Relaxed point defects in CaBa2O6 (C2/c)

Each is one defect in a periodic cell, named by the atoms that it adds and removes. Nearby atoms may have rearranged, and its site needn't be the most stable one. Unless it was free, the lattice is the bulk crystal's, which may come from another functional.

Ca in place of one O atom (Ba16Ca9O47, charge +2), loosely relaxed in r2SCAN:
72
Lattice="-1.5683 7.5416 7.337 -1.5683 -7.5416 7.337 8.3268 1.8854 7.3913" pbc="T T T"
Ca -0.326 1.581 1.68
O -0.634 -0.024 3.544
Ba 2.103 -0.008 4.242
O 1.057 -1.784 6.034
O 1.28 1.777 6.077
O 2.529 -1.91 6.174
O 2.741 1.831 6.301
Ba 5.366 1.837 6.821
O -0.975 3.928 6.94
Ca -0.684 1.321 6.998
O -0.952 -3.406 7.114
O 7.862 1.387 7.764
Ba 1.64 3.77 7.941
Ba 1.521 -3.819 7.955
Ba 1.906 -0.148 8.089
O 4.34 -0.041 8.57
O 4.263 3.629 8.573
O 5.784 -0.165 8.798
O 5.701 3.833 8.902
Ca -1.907 -2.165 9.016
Ca -1.925 5.013 9.044
O 0.191 1.705 9.152
O 0.215 5.637 9.543
O 0.3 -5.676 9.595
O 0.427 -1.87 9.604
O 1.53 1.858 9.817
O 1.742 -5.727 9.941
O 1.653 5.663 9.895
O 1.862 -1.991 10.002
Ba 4.241 5.734 10.319
Ba 4.519 -1.945 10.54
O -1.816 -4.071 10.611
Ba 4.868 1.85 10.564
O -1.838 3.264 10.662
O -1.808 -0.383 10.913
O 7.077 -1.462 11.357
Ba 0.711 -3.813 11.621
Ba 0.741 -0.016 11.609
Ba 0.642 3.745 11.579
O 3.25 3.739 12.019
O 3.471 0.044 12.112
O 3.399 -3.797 12.205
O 7.184 2.464 12.216
O 3.429 7.497 12.249
O 4.685 3.882 12.309
Ca 6.701 4.769 12.353
O 4.862 -3.801 12.487
O 4.893 -0.071 12.538
O 4.906 7.329 12.482
Ca 7.132 -3.348 12.935
Ca -2.714 -1.393 12.858
Ca 7.122 0.25 13.005
O -0.478 1.877 13.23
O -0.472 -1.931 13.298
O 0.983 1.91 13.542
O 0.992 -1.879 13.57
Ba 3.651 -1.911 14.143
Ba 3.79 1.869 14.139
Ba 3.565 5.559 14.115
O -2.612 0.434 14.41
O 6.19 4.965 14.811
O 6.153 -2.273 14.913
O 6.446 1.577 15.045
Ba -0.109 0.022 15.225
O 2.529 0.055 15.715
O 2.575 3.71 15.876
O 3.966 0.014 16.118
O 4.026 3.721 16.168
Ca 6.115 3.199 16.863
Ba 2.799 1.827 17.841
O 5.419 -1.18 18.299
O 5.308 2.266 18.778

Ca in place of one O atom (Ba16Ca9O47, charge -2), loosely relaxed in r2SCAN:
72
Lattice="-1.5683 7.5416 7.337 -1.5683 -7.5416 7.337 8.3268 1.8854 7.3913" pbc="T T T"
O 0.475 2.039 3.17
O -0.412 -0.711 3.53
Ba 2.107 0.261 4.089
Ca -0.957 2.343 5.034
Ca -1.175 -1.582 5.687
O 1.19 -1.771 5.97
O 2.672 -1.569 6.064
O 1.101 2.009 6.06
O 2.576 1.99 6.215
Ba 5.145 1.962 6.773
O -0.976 0.388 7.101
O -1.08 4.153 7.052
O -1.004 -6.894 7.304
O 7.865 1.434 7.523
Ba 1.429 3.865 7.907
Ba 1.538 0.07 7.96
Ba 2.068 -3.281 8.064
Ca -0.37 -4.839 8.52
O 4.362 0.011 8.493
O 3.985 3.756 8.571
O 5.806 0.248 8.825
O 5.42 3.703 8.91
Ca -1.842 1.401 9.109
O -0.095 -2.776 9.2
Ca -1.894 5.089 9.222
Ca 7.41 2.771 9.345
O 1.741 -5.452 9.582
O 0.343 1.902 9.622
O 0.294 5.736 9.577
O 1.784 1.995 9.926
O 1.75 5.744 9.907
O 2.21 -1.431 9.992
Ba 4.278 1.853 10.549
Ba 4.533 5.758 10.526
Ba 4.589 -1.769 10.57
O -1.664 3.216 10.739
O -1.654 -0.344 10.777
Ba 0.697 -3.643 11.419
O 7.181 -1.562 11.41
O 6.79 2.019 11.447
O 6.943 6.164 11.356
Ba 0.839 -0.042 11.549
Ba 0.722 3.899 11.657
O 3.399 -3.686 12.145
O 3.407 3.874 12.223
O 3.272 7.622 12.182
O 3.357 0.096 12.398
O 4.888 3.788 12.447
O 4.847 -3.798 12.503
O 4.735 7.762 12.465
O 4.834 0.071 12.579
Ca 7.195 -3.531 12.671
O -0.449 -1.801 13.249
O 0.964 1.997 13.543
O 1.005 -1.856 13.578
O -0.507 2.301 13.65
Ba 3.896 5.783 14.104
Ba 3.689 -1.902 14.182
O 6.684 -1.859 14.185
Ba 3.805 1.981 14.212
O 6.243 1.409 15.037
O 6.207 5.208 15.127
Ba 0.038 0.083 15.237
O 5.888 -2.296 15.387
O 2.553 0.032 15.793
O 2.901 3.935 15.843
O 3.989 0.092 16.136
O 4.265 3.777 16.354
Ca 6.163 -0.348 16.774
Ba 2.737 1.954 17.767
O 5.385 2.141 18.65
Ca 5.558 0.285 20.156

Ca in place of one O atom (Ba16Ca9O47, charge -1, atomic moments summing to 0.9 μB), loosely relaxed in r2SCAN:
72
Lattice="-1.5683 7.5416 7.337 -1.5683 -7.5416 7.337 8.3268 1.8854 7.3913" pbc="T T T"
O 0.498 2.122 3.194
O -0.427 -0.674 3.512
Ba 2.098 0.242 4.099
Ca -0.966 2.383 5.07
Ca -1.124 -5.396 5.297
Ca -1.183 -1.569 5.639
O 1.172 -1.831 5.926
O 2.646 -1.574 6.026
O 1.078 1.933 6.107
O 2.555 1.949 6.241
Ba 5.118 1.931 6.804
O -1.073 4.169 7.04
O -1.002 0.394 7.075
O -1.009 -6.854 7.368
O 7.859 1.472 7.566
Ba 2.137 -3.404 7.888
Ba 1.476 0.004 7.939
Ba 1.437 3.841 7.901
O 4.258 -0.04 8.525
Ca -0.316 -4.801 8.563
O 3.997 3.799 8.571
O 5.711 0.163 8.843
O 5.435 3.735 8.885
Ca -1.841 1.441 9.077
O 0.067 -2.55 9.205
Ca -1.923 5.126 9.215
Ca 7.42 2.853 9.363
O 1.74 -5.432 9.552
O 0.343 1.901 9.625
O 0.291 5.723 9.575
O 1.793 1.922 9.894
O 1.745 5.724 9.914
O 2.009 -1.721 10.007
Ba 4.289 1.885 10.537
Ba 4.53 5.78 10.541
Ba 4.562 -1.817 10.56
O -1.692 3.238 10.737
O -1.663 -0.271 10.781
O 6.953 6.2 11.349
O 7.109 -1.568 11.366
O 6.787 2.065 11.442
Ba 0.765 -3.69 11.506
Ba 0.786 0.002 11.602
Ba 0.729 3.878 11.598
O 3.416 -3.692 12.189
O 3.396 3.872 12.226
O 3.269 7.624 12.182
O 3.364 0.046 12.295
O 4.878 3.804 12.449
O 4.834 0.038 12.528
O 4.727 7.764 12.485
O 4.86 -3.795 12.552
O -0.446 -1.806 13.243
O 1.013 1.957 13.517
O 1.008 -1.851 13.582
O -0.468 2.193 13.582
Ba 3.883 5.788 14.097
Ba 3.716 -1.88 14.203
O 6.811 -1.81 14.229
Ba 3.82 1.946 14.179
O 6.246 1.396 15.033
O 6.203 5.239 15.112
Ba 0.05 0.044 15.259
O 5.975 -2.18 15.424
O 2.578 0.047 15.802
O 2.912 3.906 15.817
O 4.013 0.109 16.149
O 4.267 3.779 16.345
Ca 6.184 -0.277 16.828
Ba 2.751 1.952 17.78
O 5.365 2.151 18.693
Ca 5.542 0.295 20.18

Ca in place of one O atom (Ba16Ca9O47, charge -3, atomic moments summing to 0.9 μB), loosely relaxed in r2SCAN:
72
Lattice="-1.5683 7.5416 7.337 -1.5683 -7.5416 7.337 8.3268 1.8854 7.3913" pbc="T T T"
O 0.563 2.139 3.325
O -0.409 -0.599 3.521
Ba 2.178 0.211 4.148
Ca -0.95 2.402 5.11
Ca -1.04 -5.232 5.312
O 0.488 -2.577 6.064
O 2.867 -1.574 6.086
O 1.069 1.882 6.175
O 2.549 1.961 6.26
O -0.664 -3.374 6.635
Ba 5.125 1.94 6.8
O -1.019 0.398 7.03
O -1.099 4.248 7.072
O -0.968 -6.791 7.369
O 7.859 1.574 7.578
Ba 2.1 -3.443 7.828
Ba 1.464 -0.159 7.851
Ba 1.374 3.809 7.952
O 4.265 -0.006 8.514
Ca -0.435 -4.687 8.614
O 3.857 3.684 8.577
O 5.711 0.212 8.844
O 5.285 3.614 8.927
Ca -1.852 1.444 9.083
Ca -1.942 5.194 9.179
O 0.065 -2.484 9.338
Ca 7.404 3.044 9.356
O 1.742 -5.451 9.571
O 0.305 1.819 9.618
O 0.293 5.759 9.593
O 1.753 1.84 9.882
O 1.76 5.725 9.885
O 2.049 -1.759 9.994
Ba 4.527 -1.834 10.508
Ba 4.225 1.838 10.546
Ba 4.599 5.766 10.526
O -1.656 3.306 10.708
O -1.734 -0.324 10.765
O 7.022 -1.573 11.154
O 6.758 2.136 11.368
O 6.935 6.218 11.427
Ba 0.811 -3.699 11.539
Ba 0.753 -0.051 11.578
Ba 0.761 3.984 11.687
O 3.34 7.71 12.078
O 3.455 -3.656 12.23
O 3.439 3.874 12.161
O 3.34 -0.04 12.341
O 4.91 3.772 12.428
O 4.78 7.851 12.441
O 4.806 -0.036 12.547
O 4.91 -3.73 12.57
Ca 6.991 0.414 12.917
O -0.47 -1.838 13.278
O 1.15 1.906 13.448
O -0.34 1.968 13.393
O 0.986 -1.868 13.628
Ba 3.792 5.834 14.005
Ba 3.788 1.96 14.146
Ba 3.776 -1.934 14.335
O 6.217 1.42 15.006
O 6.202 5.257 15.118
Ba 0.057 0.058 15.26
O 5.783 -2.342 15.739
O 2.584 0.05 15.841
O 2.909 3.909 15.763
O 4.018 0.2 16.166
O 4.263 3.756 16.293
Ca 6.155 -0.366 16.809
Ba 2.784 2.008 17.761
O 5.419 2.301 18.722
Ca 5.552 0.372 20.164

O in place of one Ba atom (Ba15Ca8O49, charge -2), relaxed in r2SCAN:
72
Lattice="-1.5683 7.5416 7.337 -1.5683 -7.5416 7.337 8.3268 1.8854 7.3913" pbc="T T T"
Ca -0.325 1.481 1.944
O -0.224 -0.42 3.448
Ba 2.345 -0.025 4.124
Ca -1.101 -5.145 5.453
Ca -1.123 -1.423 5.532
Ca -1.11 2.334 5.53
O 1.153 1.857 5.932
O 1.144 -1.863 5.952
O 2.603 -1.856 6.266
O 2.602 1.884 6.281
Ba 5.247 1.908 6.812
O -1.015 -3.338 7.082
O -0.986 0.443 7.08
O -1.047 4.209 7.079
O 7.692 1.581 7.756
Ba 1.504 -3.897 7.943
Ba 1.501 3.948 7.909
Ba 1.517 0.012 7.964
O 4.223 0.002 8.504
O 4.191 3.753 8.532
O 5.682 0.013 8.827
O 5.655 3.798 8.843
Ca -1.9 -2.338 9.173
Ca -1.91 1.44 9.183
Ca -1.873 5.257 9.171
O 0.355 -5.641 9.643
O 0.363 -1.892 9.597
O 0.346 1.867 9.609
O 0.334 5.544 9.726
O 1.825 -5.723 9.872
O 1.819 -1.862 9.923
O 1.799 1.821 9.949
O 1.804 5.604 9.947
Ba 4.481 -1.859 10.489
Ba 4.469 1.902 10.495
Ba 4.451 5.696 10.458
O -1.8 -0.441 10.72
O -1.807 3.369 10.717
O -1.749 -4.195 10.759
O 6.994 -1.418 11.334
O 6.991 6.041 11.327
O 6.986 2.329 11.357
Ba 0.855 -3.869 11.531
Ba 0.788 3.772 11.578
Ba 0.588 -0.018 11.866
O 3.482 -3.761 12.152
O 3.415 0.023 12.176
O 3.447 3.799 12.187
O 3.43 7.571 12.203
O 4.934 -3.764 12.485
O 4.874 0.013 12.514
O 4.904 3.774 12.506
O 4.895 7.553 12.505
Ca -2.642 -1.523 12.779
O -0.363 -2.234 13.017
O -0.42 2.151 13.143
O 1.053 -2.035 13.46
O 1.006 1.99 13.537
Ba 3.669 -1.886 14.16
Ba 3.648 1.866 14.167
Ba 3.707 5.655 14.159
O -1.523 -0.253 14.265
O -2.664 0.559 14.471
O 6.212 -2.334 15.008
O 6.209 1.482 14.991
O 6.195 5.22 15.028
O 2.72 -0.016 15.847
O 2.639 3.777 15.864
O 4.186 -0.012 16.158
O 4.102 3.764 16.167
Ba 2.922 1.859 17.793
O 5.442 2.313 18.69

O in place of one Ba atom (Ba15Ca8O49, charge -4), loosely relaxed in r2SCAN:
72
Lattice="-1.5683 7.5416 7.337 -1.5683 -7.5416 7.337 8.3268 1.8854 7.3913" pbc="T T T"
Ca -0.311 1.425 1.793
O -0.224 -0.431 3.384
Ba 2.428 -0.065 3.916
Ca -1.147 2.385 5.449
Ca -1.135 -1.355 5.504
O 1.198 1.835 5.786
O 1.091 -1.822 5.961
O 2.557 -1.848 6.223
O 2.611 1.999 6.261
Ba 5.257 1.946 6.743
O -0.891 0.556 6.927
O -0.997 -3.357 7.049
O -0.993 4.22 7.046
O 7.653 1.419 7.691
Ba 1.504 -3.89 7.921
Ba 1.54 0.097 7.866
Ba 1.562 4.127 7.961
O 4.191 -0.006 8.489
O 4.203 3.743 8.482
O 5.639 -0.003 8.836
O 5.659 3.818 8.81
Ca -1.885 -2.289 9.176
O 0.303 1.903 9.537
O 0.32 -5.548 9.625
O 0.407 -1.845 9.559
O 0.189 5.418 9.779
O 1.869 -1.859 9.853
O 1.746 1.885 9.926
O 1.773 -5.498 9.962
O 1.553 5.149 10.32
Ba 4.379 5.778 10.347
Ba 4.499 -1.912 10.501
Ba 4.428 1.955 10.483
O -2.084 3.218 10.604
O -1.825 -4.181 10.737
O -1.716 -0.372 10.755
O 6.975 2.331 11.253
O 6.965 6.116 11.345
O 7.005 -1.428 11.41
Ba 0.721 -3.779 11.572
Ba 0.725 0.007 11.719
Ba 0.282 3.627 11.691
O 3.421 0.046 12.12
O 3.418 3.852 12.106
O 3.397 7.588 12.195
O 4.896 -3.891 12.309
O 3.429 -3.593 12.293
O 4.876 0.024 12.46
O 4.859 3.726 12.521
O 4.865 7.52 12.469
Ca 7.085 -3.398 12.949
Ca -2.658 -1.399 12.872
O -0.415 -1.947 13.115
O -0.549 1.764 13.34
O 1.054 -1.959 13.365
O 0.926 1.952 13.498
Ba 3.657 5.635 14.088
Ba 3.62 1.817 14.196
Ba 3.617 -1.676 14.315
O -2.728 0.411 14.408
O 6.203 -2.339 14.947
O 6.326 1.569 14.884
O 6.186 5.277 14.95
O 2.103 0.018 15.67
O 2.602 3.777 15.821
O 4.496 0.255 16.076
O 4.07 3.796 16.09
O 0.966 -0.763 16.2
Ca 6.355 3.265 16.5
Ca 6.347 7.09 16.529
Ba 2.934 1.709 17.623
O 5.407 2.257 18.658

O in place of one Ba atom (Ba15Ca8O49, charge -1, atomic moments summing to 0.9 μB), loosely relaxed in r2SCAN:
72
Lattice="-1.5683 7.5416 7.337 -1.5683 -7.5416 7.337 8.3268 1.8854 7.3913" pbc="T T T"
Ca -0.389 1.547 2.021
O -0.253 -0.401 3.41
Ba 2.334 -0.032 4.118
Ca -1.112 -5.101 5.425
Ca -1.138 -1.411 5.53
Ca -1.138 2.326 5.559
O 1.127 -1.865 5.935
O 1.154 1.89 5.924
O 2.586 -1.862 6.249
O 2.605 1.903 6.267
Ba 5.262 1.919 6.803
O -1.029 -3.338 7.076
O -0.991 0.442 7.084
O -1.053 4.23 7.077
O 7.844 1.636 7.693
Ba 1.493 -3.899 7.926
Ba 1.525 0.011 7.935
Ba 1.489 3.931 7.922
O 4.248 0.018 8.493
O 4.197 3.756 8.52
O 5.713 0.049 8.789
O 5.656 3.775 8.84
Ca -1.898 -2.326 9.154
Ca -1.914 1.436 9.169
Ca -1.894 5.223 9.19
O 0.313 -5.618 9.641
O 0.361 -1.888 9.579
O 0.34 1.868 9.601
O 0.319 5.541 9.714
O 1.777 -5.697 9.878
O 1.818 -1.869 9.898
O 1.798 1.857 9.912
O 1.782 5.58 9.957
Ba 4.48 -1.854 10.469
Ba 4.463 1.902 10.493
Ba 4.42 5.693 10.455
O -1.813 -0.437 10.75
O -1.821 3.355 10.708
O -1.756 -4.15 10.782
O 6.996 -1.406 11.317
O 6.952 6.032 11.344
O 6.981 2.349 11.367
Ba 0.837 -3.847 11.529
Ba 0.758 3.767 11.592
Ba 0.658 -0.003 11.764
O 3.47 -3.744 12.155
O 3.417 0.009 12.175
O 3.425 3.792 12.192
O 3.433 7.57 12.207
O 4.924 -3.751 12.482
O 4.876 0.014 12.501
O 4.883 3.771 12.508
O 4.894 7.555 12.521
Ca -2.661 -1.585 12.73
O -0.372 -2.134 13.022
O -0.459 2.065 13.149
O 1 -1.978 13.491
O 0.978 1.958 13.523
Ba 3.702 -1.883 14.175
Ba 3.633 1.857 14.172
Ba 3.692 5.648 14.157
O -1.367 -0.386 14.468
O -2.406 0.45 14.519
O 6.247 -2.393 14.999
O 6.207 1.479 14.995
O 6.198 5.221 15.012
O 2.724 -0.02 15.856
O 2.638 3.765 15.867
O 4.188 -0.026 16.17
O 4.102 3.754 16.168
Ba 2.919 1.859 17.799
O 5.436 2.29 18.775

O in place of one Ca atom (Ba16Ca7O49, charge -2), loosely relaxed in r2SCAN:
72
Lattice="-1.5683 7.5416 7.337 -1.5683 -7.5416 7.337 8.3268 1.8854 7.3913" pbc="T T T"
O -0.714 -0.786 3.487
Ba 1.798 0.081 4.114
Ca -1.186 -5.294 5.557
Ca -1.196 2.133 5.848
O 1.155 -1.904 5.93
O 1.122 1.97 5.968
O 2.629 -1.731 6.084
O 2.594 1.882 6.195
Ba 5.35 1.83 6.804
O -0.78 -3.455 7.104
O -1.018 4.032 7.276
O -0.943 0.386 7.436
Ba 1.582 -3.781 7.917
Ba 1.609 0.016 7.931
Ba 1.552 3.787 7.968
O 4.056 3.664 8.427
O 4.215 -0.047 8.483
O 5.533 3.777 8.609
O 5.675 -0.117 8.75
Ca -1.893 -2.333 8.922
Ca -1.952 5.159 9.148
O 0.412 -5.52 9.561
O 0.388 -1.898 9.567
O 0.35 1.913 9.572
O 0.301 5.619 9.595
O 1.854 -5.681 9.948
O 1.844 -1.929 9.896
O 1.805 1.85 9.934
O 1.756 5.734 9.932
Ba 4.693 5.584 10.448
Ba 4.474 -1.895 10.463
Ba 5.015 1.928 10.463
O -1.833 -0.546 10.678
O -1.706 3.286 10.739
O -1.816 -3.92 10.8
O 6.971 -1.683 11.329
Ba 0.767 -3.789 11.596
Ba 0.7 -0.008 11.55
Ba 0.808 3.776 11.585
O 3.398 0.192 11.878
O 7.367 2.184 11.851
O 7.089 5.901 11.86
O 3.468 3.739 12.108
O 3.422 7.507 12.125
O 3.383 -3.768 12.151
O 4.845 -3.846 12.428
O 4.767 -0.044 12.425
O 4.891 7.5 12.42
O 4.898 3.728 12.53
Ca -2.732 -1.474 12.835
Ca 7.098 0.136 12.965
O -0.416 1.886 13.21
O -0.441 -1.907 13.262
O 1.013 -1.803 13.561
O 1.026 1.847 13.582
Ba 3.611 -1.91 14.113
Ba 3.65 1.81 14.069
Ba 3.669 5.641 14.058
O 6.11 -1.649 14.218
O -2.605 0.338 14.253
O 6.173 1.402 14.849
O 6.3 8.793 14.866
O 6.103 5.13 15.096
Ba -0.191 0.045 15.287
O 2.592 -0.088 15.823
O 2.602 3.734 15.789
O 4.055 0.036 16.129
O 4.055 3.723 16.1
Ca 6.336 3.298 16.658
O 5.783 -2.493 17.052
Ba 2.855 1.822 17.784
O 5.419 2.252 18.61

O in place of one Ca atom (Ba16Ca7O49, charge -4), relaxed in r2SCAN:
72
Lattice="-1.5683 7.5416 7.337 -1.5683 -7.5416 7.337 8.3268 1.8854 7.3913" pbc="T T T"
Ba 2.415 0.1 4.442
O -0.2 -0.036 4.52
Ca -1.128 -5.274 5.475
Ca -1.101 -1.795 5.937
O 1.34 -1.911 6.048
O 1.206 1.92 5.972
O 2.806 -1.905 6.358
O 2.646 2.066 6.404
Ba 5.994 2.045 7.054
O -0.763 -3.708 7.31
O -1.382 6.533 7.404
O -0.849 -0.456 7.81
Ba 0.838 3.811 7.825
Ba 1.713 0.035 7.948
Ba 1.702 -3.806 8.014
O 3.336 4.498 8.302
O 4.433 0.036 8.436
O 4.666 3.864 8.554
O 5.852 -0.183 8.856
Ca -1.808 -2.396 9.07
Ca -1.928 1.272 9.1
O 6.727 2.655 9.342
O 0.608 -1.918 9.617
O 0.299 1.866 9.576
O 0.442 -5.614 9.739
Ca 7.728 0.86 9.842
O 1.759 1.947 9.873
O 1.515 5.761 9.922
O 0.033 5.855 9.869
O 1.921 -5.69 9.984
O 2.057 -1.958 9.977
Ba 4.213 5.763 10.343
Ba 4.482 2.01 10.359
Ba 4.69 -1.817 10.509
O -1.718 -0.559 10.615
O -1.921 3.146 10.739
O -1.642 -3.618 11.075
O 7.286 -1.372 11.486
Ba 0.712 0.041 11.517
Ba 0.572 3.822 11.55
Ba 0.874 -3.749 11.7
O 6.649 1.668 11.905
O 3.26 0.005 12.063
O 3.284 3.885 12.097
Ca 7.173 3.972 12.12
O 3.512 -3.74 12.184
O 4.765 3.864 12.282
O 3.436 7.651 12.274
O 4.98 -3.708 12.385
O 4.71 0.048 12.407
O 4.911 7.618 12.406
Ca -2.663 -1.746 12.475
O -0.478 -1.855 13.2
O -0.432 1.913 13.232
O 0.957 -1.611 13.445
O 1.03 1.95 13.499
O 6.811 5.663 13.809
O -2.765 0.213 13.904
Ba 3.691 1.919 14.012
Ba 3.491 -1.803 14.118
Ba 4.131 5.682 14.132
O 6.113 -1.742 14.407
O 6.799 4.327 14.466
O 6.005 1.304 15.067
Ba -0.43 0.028 15.226
O 2.398 0.213 15.711
O 2.735 3.825 15.776
O 3.848 0.042 16.074
O 4.17 3.748 16.143
Ba 2.918 1.914 17.795
O 5.251 -1.504 18.151
O 5.474 2.188 18.468

O in place of one Ca atom (Ba16Ca7O49, charge -3, atomic moments summing to 0.8 μB), loosely relaxed in r2SCAN:
72
Lattice="-1.5683 7.5416 7.337 -1.5683 -7.5416 7.337 8.3268 1.8854 7.3913" pbc="T T T"
Ca -0.481 -1.85 2.262
O -0.186 -0.583 4.2
Ba 2.319 0.06 4.324
Ca -1.138 2.2 5.357
O 1.315 -1.929 5.996
O 1.126 1.859 5.967
O 2.779 -1.911 6.314
O 2.592 1.944 6.276
O -0.972 4.006 6.765
Ba 5.882 2.036 7.016
O -0.821 -3.45 7.206
O -0.965 0.237 7.269
O -1.511 6.643 7.344
Ba 1.609 -0.002 7.926
Ba 1.39 3.813 7.902
Ba 1.603 -3.785 7.976
O 4.28 0.088 8.45
O 3.95 3.876 8.431
O 5.683 -0.229 8.835
O 5.401 4.072 8.752
Ca -1.94 1.452 9.098
O 7.253 2.132 9.158
O 0.394 -1.874 9.575
O 0.313 1.909 9.603
O 0.414 -5.563 9.688
O 0.246 5.647 9.686
O 1.896 -5.683 9.902
O 1.841 -1.914 9.948
O 1.783 1.899 9.883
O 1.71 5.724 9.906
Ba 4.673 2.004 10.366
Ba 4.305 5.742 10.423
Ba 4.452 -1.854 10.454
O -1.75 -0.509 10.623
O -1.844 3.42 10.755
O -1.714 -3.91 10.993
O 6.791 6.031 11.124
O 6.919 -1.446 11.412
Ba 0.763 -3.781 11.638
Ba 0.684 0.027 11.567
Ba 0.711 3.78 11.604
O 6.863 2.037 11.723
O 3.287 0.125 12.029
O 3.368 3.768 12.083
O 3.389 -3.751 12.184
O 3.411 7.707 12.268
O 4.862 -3.695 12.386
O 4.723 0.031 12.4
O 4.823 3.802 12.409
O 4.887 7.616 12.427
Ca 7.135 -3.301 12.836
O -0.462 -1.846 13.163
Ca 6.989 0.236 13.197
O -0.472 1.933 13.221
O 0.938 -1.729 13.625
O 0.973 1.865 13.584
O -2.886 0.326 13.879
Ba 3.526 -1.808 14.088
Ba 3.653 1.91 14.085
Ba 3.837 5.678 14.111
O 6.054 -1.78 14.442
O 6.321 5.035 14.818
O 6.111 1.39 15.061
Ba -0.606 0.069 15.238
O 2.525 0.059 15.774
O 2.642 3.814 15.796
O 3.991 0.031 16.106
O 4.089 3.784 16.139
Ca 6.324 -0.581 16.533
Ba 2.895 1.916 17.798
O 5.469 2.304 18.434
Ca 5.641 0.228 19.951
